Relaxed structures from a DFT study of an O vacancy holding one H in amorphous Ga2O3

They can include metastable forms and reference structures, such as a clean host or a free molecule. Learned potentials proposed many of the starting structures, and made any amorphous part.

A periodic cell (Ga72HO107, charge +1), relaxed in r2SCAN:
180
Lattice="12.8654 0 0 0 12.8654 0 0 0 12.8654" pbc="T T T"
O 11.333 1.875 0.01
Ga 8.83 3.385 0.013
O 2.219 9.543 0.021
O 7.547 4.736 0.065
O 5.004 11.216 0.121
O 12.767 12.008 0.117
Ga 10.699 6.233 0.215
O 6.438 7.108 0.271
Ga 6.836 11.18 0.449
Ga 5.811 4.238 0.465
O 3.366 0.961 0.577
O 1.78 6.241 0.64
O 12.156 9.218 0.556
Ga 1.799 2.009 0.653
Ga 7.004 1.321 0.779
Ga 7.932 6.456 0.995
Ga 2.204 8.014 1.013
O 9.793 10.116 1.121
Ga 11.407 11.143 1.105
O 2.494 3.719 1.193
Ga 5.281 8.155 1.194
Ga 4.322 12.414 1.346
O 8.336 2.363 1.488
O 12.73 4.192 1.451
Ga 11.568 1.45 1.831
O 10.636 12.725 1.854
O 5.832 0.528 1.991
O 0.576 1.516 1.995
O 10.987 6.278 2.003
O 3.703 7.715 1.997
Ga 1.445 5.185 2.139
O 6.026 9.506 2.131
O 7.612 11.448 2.164
O 5.366 4.012 2.259
Ga 12.279 8.872 2.388
Ga 8.517 9.882 2.522
O 8.309 5.571 2.565
O 8.379 8.066 2.612
O 1.169 8.349 2.603
O 10.704 2.828 2.714
O 12.285 10.736 2.767
O 3.798 11.503 2.836
Ga 11.586 4.618 2.865
O 5.86 6.694 3.034
Ga 3.646 3.595 3.065
Ga 6.721 4.88 3.326
O 3.005 5.357 3.282
Ga 9.894 6.829 3.445
Ga 8.985 2.458 3.467
Ga 9.882 12.358 3.527
Ga 6.769 12.704 3.488
Ga 1.478 1.957 3.613
O 0.303 5.446 3.631
Ga 4.113 6.885 3.667
O 8.488 0.643 3.761
O 11.188 8.305 3.761
Ga 5.321 9.87 3.776
O 7.394 3.243 3.958
O 9.467 10.625 3.966
Ga 2.023 8.967 4.13
Ga 7.29 7.371 4.156
Ga 2.826 11.984 4.25
O 1.352 0.206 4.302
O 10.523 5.17 4.257
O 3.854 8.855 4.314
Ga 12.818 11.645 4.326
O 11.407 0.107 4.413
O 6.062 11.347 4.595
O 1.591 10.638 4.696
O 5.811 0.879 4.842
O 0.041 2.52 4.785
O 4.486 3.564 4.842
O 6.446 8.788 4.94
O 9.01 7.421 4.979
Ga 10.495 9.505 5.043
Ga 6.106 2.61 5.133
O 6.872 5.696 5.055
O 9.93 2.618 5.307
Ga 0.57 6.277 5.285
O 1.684 7.721 5.423
Ga 11.425 1.561 5.56
O 4.114 6.532 5.564
O 11.922 10.583 5.652
Ga 10.467 4.365 5.875
Ga 3.648 4.807 5.946
O 3.605 12.244 5.913
O 1.747 4.886 5.99
Ga 5.499 12.346 6.119
H 2.104 1.411 6.218
Ga 0.689 3.462 6.226
O 12.012 6.471 6.405
Ga 7.506 4.991 6.593
O 6.815 3.253 6.661
Ga 3.225 7.765 6.679
Ga 6.435 8.846 6.745
O 9.742 9.165 6.658
O 1.886 2.121 6.842
O 9.285 5.352 6.846
O 11.867 3.647 6.933
Ga 9.319 7.268 6.852
O 3 9.556 7.246
Ga 2.576 11.345 7.178
O 8.87 11.906 7.154
O 11.644 0.715 7.259
O 6.009 10.496 7.43
Ga 12.479 10.487 7.397
O 7.556 7.599 7.49
O 6.296 0.127 7.616
O 0.863 11.867 7.636
O 4.074 4.434 7.699
O 5.003 8.087 7.793
O 0.224 8.842 7.886
Ga 10.124 12.798 8.008
Ga 5.833 3.564 8.242
O 2.382 6.944 8.172
Ga 12.112 7.117 8.158
Ga 3.018 2.551 8.318
O 6.73 5.204 8.258
Ga 7.437 11.588 8.259
O 4.716 2.053 8.376
O 10.337 7.61 8.518
Ga 9.763 9.395 8.519
Ga 0.223 0.677 8.639
O 11.014 10.874 8.63
O 3.696 11.681 8.604
Ga 4.403 9.84 8.693
Ga 11.626 3.828 8.827
Ga 6.148 6.855 8.776
O 2.074 3.868 9.133
O 12.394 5.488 9.103
Ga 1.66 8.459 9.105
O 9.897 3.882 9.232
Ga 3.102 5.517 9.205
O 8.186 10.005 9.222
Ga 6.024 0.918 9.315
O 2.062 1.112 9.331
O 12.686 2.399 9.342
O 6.969 2.56 9.415
O 9.641 0.905 9.462
Ga 8.799 2.589 9.703
O 4.749 6.102 9.876
O 3.034 9.253 9.947
O 7.33 12.523 9.937
Ga 3.163 12.639 10.05
O 0.294 7.697 10.101
O 12.436 12.677 10.138
O 5.339 10.209 10.308
O 6.72 7.621 10.389
Ga 1.301 2.802 10.534
Ga 6.975 9.437 10.525
Ga 11.373 11.096 10.5
O 4.67 0.674 10.67
Ga 0.35 5.904 10.75
O 2.223 5.85 10.885
O 0.078 10.154 10.909
O 10.493 9.331 11.03
Ga 8.736 0.195 11.143
O 0.254 4.139 11.445
O 8.716 2.134 11.533
Ga 5.322 6.86 11.524
O 2.703 11.588 11.458
O 2.999 3.114 11.566
Ga 12.189 8.544 11.559
Ga 3.858 9.967 11.626
O 10.367 12.189 11.65
Ga 12.144 0.544 11.824
O 0.908 1.576 11.956
Ga 4.258 1.846 12.001
O 12.066 6.732 12.046
O 7.646 9.857 12.216
Ga 1.164 10.879 12.201
O 4.457 8.335 12.319
Ga 2.804 4.912 12.407
O 4.607 5.322 12.5
Ga 9.354 9.156 12.48
O 7.563 12.771 12.629
O 5.823 2.474 12.71
Ga 11.989 3.601 12.733
O 10.339 4.449 12.7
O 9.246 7.317 12.82

A periodic cell (Ga72HO107, charge +1), relaxed in HSE06:
180
Lattice="12.8654 0 0 0 12.8654 0 0 0 12.8654" pbc="T T T"
Ga 8.798 3.395 0.016
O 2.22 9.551 0.029
O 7.524 4.745 0.103
O 5.011 11.229 0.116
O 12.767 12.017 0.12
Ga 10.656 6.228 0.211
O 6.412 7.117 0.284
Ga 6.838 11.186 0.444
Ga 5.796 4.231 0.489
O 3.36 0.957 0.565
Ga 1.8 2.02 0.625
O 1.767 6.253 0.629
O 12.188 9.223 0.592
Ga 6.998 1.317 0.777
Ga 7.902 6.483 1.018
Ga 2.188 8.023 1.021
O 9.822 10.125 1.124
Ga 11.442 11.14 1.134
O 2.475 3.73 1.181
Ga 5.251 8.183 1.177
Ga 4.319 12.413 1.341
O 12.708 4.194 1.415
O 8.324 2.362 1.484
Ga 11.576 1.466 1.807
O 10.679 12.728 1.881
O 5.839 0.51 1.985
O 0.58 1.54 1.979
O 10.96 6.27 1.996
O 3.694 7.696 1.979
Ga 1.441 5.177 2.111
O 5.986 9.517 2.126
O 7.61 11.428 2.161
O 5.354 4.006 2.28
Ga 12.287 8.868 2.415
Ga 8.555 9.892 2.521
O 8.286 5.605 2.585
O 8.363 8.09 2.618
O 1.174 8.352 2.627
O 10.704 2.818 2.713
Ga 11.578 4.62 2.837
O 12.295 10.727 2.8
O 3.774 11.527 2.825
O 5.85 6.686 3.045
Ga 3.633 3.598 3.091
Ga 6.71 4.885 3.339
O 2.994 5.358 3.27
Ga 9.879 6.811 3.443
Ga 8.987 2.453 3.462
Ga 9.903 12.369 3.539
Ga 6.777 12.691 3.478
Ga 1.469 1.954 3.603
O 0.306 5.429 3.598
O 8.496 0.638 3.747
Ga 4.104 6.883 3.655
O 11.162 8.304 3.755
Ga 5.328 9.857 3.783
O 7.407 3.252 3.958
O 9.489 10.638 3.963
Ga 7.278 7.369 4.148
O 10.521 5.15 4.237
Ga 2.03 8.97 4.152
Ga 2.823 11.994 4.245
O 1.345 0.203 4.284
O 3.855 8.845 4.287
Ga 12.828 11.631 4.359
O 11.407 0.067 4.472
O 6.04 11.355 4.592
O 1.608 10.643 4.71
O 5.831 0.891 4.826
O 0.05 2.505 4.805
O 4.483 3.562 4.855
O 6.445 8.786 4.946
O 8.988 7.381 4.968
Ga 10.51 9.515 5.039
Ga 6.111 2.621 5.124
O 6.85 5.694 5.066
Ga 0.604 6.253 5.241
O 9.949 2.612 5.309
O 1.675 7.721 5.436
Ga 11.433 1.553 5.564
O 4.086 6.534 5.554
O 11.961 10.525 5.682
Ga 10.479 4.365 5.861
O 3.597 12.262 5.908
Ga 3.658 4.809 5.963
O 1.754 4.868 5.975
Ga 5.486 12.382 6.094
H 2.115 1.413 6.203
Ga 0.695 3.452 6.239
O 12.02 6.45 6.326
Ga 7.508 4.989 6.59
O 9.687 9.169 6.611
O 6.81 3.259 6.654
Ga 3.223 7.753 6.698
Ga 6.428 8.829 6.748
O 1.907 2.117 6.83
O 9.287 5.343 6.83
Ga 9.287 7.263 6.831
O 11.879 3.683 6.942
O 3.032 9.553 7.218
Ga 2.587 11.331 7.17
O 8.886 11.894 7.199
O 11.649 0.718 7.268
Ga 12.503 10.439 7.436
O 7.553 7.597 7.498
O 6.024 10.465 7.46
O 6.29 0.105 7.603
O 0.87 11.827 7.644
O 4.107 4.477 7.708
O 5.007 8.066 7.796
Ga 12.09 7.099 8.046
O 0.219 8.78 7.967
Ga 10.124 12.827 8.021
Ga 5.827 3.581 8.229
O 2.401 6.931 8.197
O 4.725 2.06 8.341
Ga 3.009 2.47 8.337
O 6.748 5.206 8.259
Ga 7.429 11.577 8.267
O 10.344 7.631 8.448
Ga 9.744 9.414 8.456
Ga 0.217 0.673 8.643
O 11.027 10.838 8.632
O 3.709 11.673 8.588
Ga 4.43 9.842 8.679
Ga 11.658 3.878 8.838
Ga 6.15 6.845 8.787
O 2.123 3.827 9.131
O 12.424 5.57 9.09
Ga 3.128 5.487 9.209
Ga 1.689 8.412 9.164
O 8.2 10.005 9.236
Ga 6.035 0.935 9.288
O 2.059 1.064 9.315
O 12.722 2.425 9.291
O 9.941 3.905 9.284
O 6.975 2.576 9.39
O 9.62 0.942 9.451
Ga 8.802 2.629 9.704
O 4.76 6.094 9.893
O 3.061 9.278 9.923
O 7.327 12.543 9.923
Ga 3.18 12.615 10.039
O 12.389 12.695 10.122
O 0.457 7.745 10.319
O 5.357 10.204 10.306
O 6.721 7.618 10.394
Ga 1.284 2.828 10.534
Ga 6.986 9.429 10.53
Ga 11.349 11.086 10.506
O 4.661 0.702 10.635
Ga 0.351 5.936 10.778
O 2.225 5.77 10.881
O 0.058 10.196 10.935
Ga 8.724 0.22 11.132
O 10.511 9.332 11.074
O 0.17 4.144 11.378
O 8.689 2.156 11.526
Ga 5.326 6.857 11.531
O 2.713 11.582 11.452
O 2.974 3.09 11.596
Ga 12.211 8.563 11.614
Ga 3.865 9.966 11.606
O 10.349 12.211 11.625
Ga 12.124 0.537 11.818
O 0.877 1.596 11.942
Ga 4.256 1.836 11.996
O 11.999 6.731 12.034
O 7.652 9.861 12.22
Ga 1.172 10.889 12.205
O 4.453 8.339 12.301
Ga 2.817 4.907 12.419
O 4.611 5.311 12.505
Ga 9.355 9.162 12.492
O 7.563 12.777 12.624
O 5.808 2.472 12.723
Ga 11.955 3.608 12.706
O 10.305 4.445 12.711
O 9.216 7.329 12.845
O 11.321 1.875 12.862
